Relaxed structures: Pnnm FeAs2(101) on Fm-3m SrO(100)

2 cells of FeAs2(101) on 5 of SrO(100), with [11-1] along [01-3]; the film is strained by −3.3% and −3.6% in the plane and +1.0% along its normal. The learned potential PET-MAD placed the film on the substrate, for up to three pairs of terminations. DFT then relaxed up to 6 Å on each side of the interface, with the rest of the substrate held and the rest of the film rigid, and the same atoms of each slab alone.

The interface (72 As, 36 Fe, 35 O and 35 Sr atoms), relaxed in r2SCAN+rVV10:
178
Lattice="3.6408 7.2816 0 -7.2816 3.6408 0 0 0 53.76" pbc="T T F"
Sr 0 0 7.271
O -1.821 1.816 7.342
Sr -3.641 3.641 7.271
Sr 0 3.641 7.271
O -5.462 5.457 7.342
O -1.822 5.457 7.342
O 1.819 5.457 7.342
Sr -3.641 7.282 7.271
Sr 0 7.282 7.271
O -1.822 9.098 7.342
O -0.001 0.001 9.822
Sr -1.82 1.822 9.821
O -3.642 3.642 9.822
O -0.001 3.642 9.822
Sr -5.461 5.463 9.821
Sr -1.82 5.463 9.821
Sr 1.821 5.463 9.821
O -3.642 7.283 9.822
O -0.001 7.283 9.822
Sr -1.82 9.104 9.821
Sr 0 0 12.402
O -1.82 1.82 12.402
Sr -3.641 3.641 12.402
Sr 0 3.641 12.402
O -5.461 5.461 12.402
O -1.82 5.461 12.402
O 1.82 5.461 12.402
Sr -3.641 7.282 12.402
Sr 0 7.282 12.402
O -1.82 9.102 12.402
O 0 0 14.977
Sr -1.82 1.82 14.977
O -3.641 3.641 14.977
O 0 3.641 14.977
Sr -5.461 5.461 14.977
Sr -1.82 5.461 14.977
Sr 1.82 5.461 14.977
O -3.641 7.282 14.977
O 0 7.282 14.977
Sr -1.82 9.102 14.977
Sr 0 0 17.551
O -1.82 1.82 17.551
Sr -3.641 3.641 17.551
Sr 0 3.641 17.551
O -5.461 5.461 17.551
O -1.82 5.461 17.551
O 1.82 5.461 17.551
Sr -3.641 7.282 17.551
Sr 0 7.282 17.551
O -1.82 9.102 17.551
Sr -1.799 1.835 20.141
Sr -1.826 5.43 20.089
Sr 1.824 5.458 20.078
O -3.661 7.241 20.098
O 0.032 7.322 20.092
Sr -1.814 9.134 20.09
O -0.009 0.054 20.163
O -3.637 3.637 20.17
O 0.007 3.584 20.159
Sr -5.478 5.445 20.16
O 1.841 5.445 22.448
O -1.837 5.461 22.477
O -1.787 9.114 22.481
Sr -3.563 7.3 22.607
Sr -0.053 7.272 22.593
Sr -3.638 3.634 22.879
Sr 0.031 3.841 22.85
Sr -3.671 10.724 22.863
O -5.532 5.392 23
O -1.78 1.878 23.079
As -5.577 5.381 24.996
As -1.526 1.899 25.058
As -0.207 7.074 25.544
As -3.315 7.424 25.582
Fe 0.189 3.263 25.85
Fe -3.462 5.246 25.898
Fe 1.974 7.044 25.908
Fe -1.605 8.788 25.935
As -3.066 10.541 26.037
As -3.573 2.978 26.121
As 1.854 4.782 26.133
As -1.245 4.987 26.209
As -0.197 2.382 27.857
As -4.366 5.709 27.889
As 1.137 7.561 27.923
As -2.019 7.859 27.954
Fe -0.254 0.172 28.332
Fe -3.901 2.011 28.342
Fe 1.54 3.813 28.376
Fe -2.091 5.619 28.381
As -2.194 3.405 28.825
As -5.335 3.703 28.804
As 0.128 5.535 28.836
As -4.032 8.871 28.818
As -1.255 0.685 30.426
As 1.07 2.816 30.43
As -3.076 6.146 30.426
As -0.75 8.277 30.43
Fe -2.659 2.412 30.896
Fe -6.298 4.231 30.896
Fe -0.837 6.051 30.896
Fe -4.479 7.873 30.896
As -0.924 3.826 31.362
As -4.055 4.146 31.364
As 1.406 5.967 31.364
As -2.744 9.287 31.362
As 0 1.104 32.964
As -1.82 6.565 32.964
As -4.956 6.875 32.968
As 0.505 8.696 32.968
Fe -1.403 2.83 33.434
Fe -5.042 4.649 33.433
Fe 0.419 6.469 33.433
Fe -3.224 8.291 33.434
As 0.331 4.245 33.899
As -2.799 4.565 33.901
As 2.662 6.385 33.901
As -1.489 9.706 33.899
As -1.88 1.833 35.505
As -6.026 5.163 35.501
As -0.565 6.983 35.501
As -3.7 7.294 35.505
Fe -0.148 3.249 35.971
Fe -3.787 5.067 35.971
Fe 1.675 6.888 35.971
Fe -1.968 8.71 35.971
As -3.874 2.843 36.437
As 1.587 4.663 36.437
As -1.544 4.983 36.438
As -3.364 10.445 36.438
As -0.625 2.251 38.042
As -4.77 5.582 38.038
As 0.691 7.402 38.038
As -2.445 7.712 38.042
Fe 1.108 3.667 38.509
Fe -2.531 5.486 38.508
Fe 2.93 7.306 38.508
Fe -0.713 9.128 38.509
As -2.619 3.261 38.974
As -5.75 3.582 38.976
As -0.288 5.402 38.976
As -4.439 8.722 38.974
As 0.631 2.67 40.58
As -3.515 6 40.576
As 1.946 7.82 40.576
As -1.19 8.131 40.58
Fe -3.098 2.265 41.046
Fe -6.737 4.084 41.046
Fe -1.276 5.905 41.046
Fe -4.918 7.726 41.046
As -1.363 3.68 41.512
As -4.494 4 41.513
As 0.967 5.82 41.513
As -3.184 9.141 41.512
As -0.406 0.977 43.134
As -2.227 6.438 43.134
As -5.36 6.728 43.134
As 0.101 8.549 43.134
Fe -1.834 2.676 43.55
Fe -3.655 8.137 43.55
Fe -5.478 4.513 43.55
Fe -0.017 6.333 43.55
As -0.095 4.108 44.025
As -3.228 4.413 44.029
As 2.233 6.233 44.029
As -1.916 9.569 44.025
As -2.19 1.71 45.863
As -6.345 5.074 45.867
As -0.883 6.894 45.867
As -4.011 7.171 45.863
Fe -0.507 3.179 46.032
Fe -4.117 4.909 46.035
Fe 1.345 6.729 46.035
Fe -2.328 8.64 46.032
As -4.285 2.743 46.523
As 1.176 4.563 46.523
As -1.943 4.81 46.532
As -3.763 10.271 46.532

The strained slab of Pnnm FeAs2(101) alone (72 As and 36 Fe atoms), relaxed in r2SCAN+rVV10:
108
Lattice="3.6408 7.2816 0 -7.2816 3.6408 0 0 0 34.56" pbc="T T F"
As -1.428 1.966 6.633
As -5.577 5.309 6.634
As -0.115 7.129 6.634
As -3.249 7.427 6.633
Fe 0.264 3.297 7.239
Fe -3.424 5.259 7.24
Fe 2.037 7.08 7.24
Fe -1.557 8.758 7.239
As -3.524 2.969 7.444
As 1.937 4.79 7.444
As -1.19 5.069 7.445
As -3.01 10.53 7.445
As -0.189 2.379 9.212
As -4.338 5.72 9.212
As 1.124 7.541 9.212
As -2.009 7.84 9.212
Fe -0.254 0.155 9.675
Fe -3.903 2 9.676
Fe 1.559 3.82 9.676
Fe -2.074 5.616 9.675
As -2.194 3.398 10.124
As -5.329 3.702 10.126
As 0.132 5.523 10.126
As -4.014 8.859 10.124
As -1.247 0.677 11.736
As 1.079 2.808 11.741
As -3.067 6.138 11.736
As -0.742 8.269 11.741
Fe -2.65 2.403 12.207
Fe -6.289 4.222 12.206
Fe -0.828 6.043 12.206
Fe -4.471 7.865 12.207
As -0.916 3.818 12.672
As -4.046 4.138 12.674
As 1.415 5.959 12.674
As -2.736 9.279 12.672
As 0.009 1.095 14.274
As -1.812 6.557 14.274
As -4.947 6.867 14.278
As 0.514 8.687 14.278
Fe -1.395 2.822 14.744
Fe -5.034 4.641 14.744
Fe 0.428 6.461 14.744
Fe -3.215 8.283 14.744
As 0.34 4.236 15.21
As -2.791 4.557 15.211
As 2.67 6.377 15.211
As -1.48 9.698 15.21
As -1.872 1.824 16.816
As -6.017 5.155 16.811
As -0.556 6.975 16.811
As -3.692 7.285 16.816
Fe -0.139 3.24 17.282
Fe -3.778 5.059 17.281
Fe 1.683 6.88 17.281
Fe -1.96 8.701 17.282
As -3.866 2.834 17.747
As 1.595 4.655 17.747
As -1.535 4.975 17.749
As -3.356 10.436 17.749
As -4.762 5.573 19.349
As 0.699 7.394 19.349
As -0.616 2.243 19.353
As -2.436 7.704 19.353
Fe 1.116 3.659 19.819
Fe -2.523 5.478 19.819
Fe 2.938 7.298 19.819
Fe -0.704 9.12 19.819
As -2.61 3.253 20.285
As -5.741 3.573 20.286
As -0.28 5.394 20.286
As -4.431 8.714 20.285
As 0.639 2.661 21.89
As -3.507 5.992 21.886
As 1.955 7.812 21.886
As -1.181 8.122 21.89
Fe -3.09 2.257 22.357
Fe -6.729 4.076 22.356
Fe -1.267 5.896 22.356
Fe -4.91 7.718 22.357
As -1.355 3.671 22.822
As -4.486 3.992 22.824
As 0.976 5.812 22.824
As -3.175 9.133 22.822
As -0.398 0.968 24.445
As -2.218 6.429 24.445
As -5.352 6.72 24.444
As 0.109 8.54 24.444
Fe -1.826 2.668 24.86
Fe -5.47 4.505 24.861
Fe -0.009 6.325 24.861
Fe -3.646 8.129 24.86
As -0.087 4.1 25.336
As -3.219 4.404 25.34
As 2.242 6.225 25.34
As -1.907 9.561 25.336
As -2.182 1.701 27.173
As -6.336 5.065 27.177
As -0.875 6.886 27.177
As -4.002 7.163 27.173
Fe -0.499 3.171 27.342
Fe -4.108 4.9 27.346
Fe 1.353 6.721 27.346
Fe -2.319 8.632 27.342
As -4.277 2.735 27.834
As 1.185 4.555 27.834
As -1.934 4.801 27.843
As -3.755 10.263 27.843
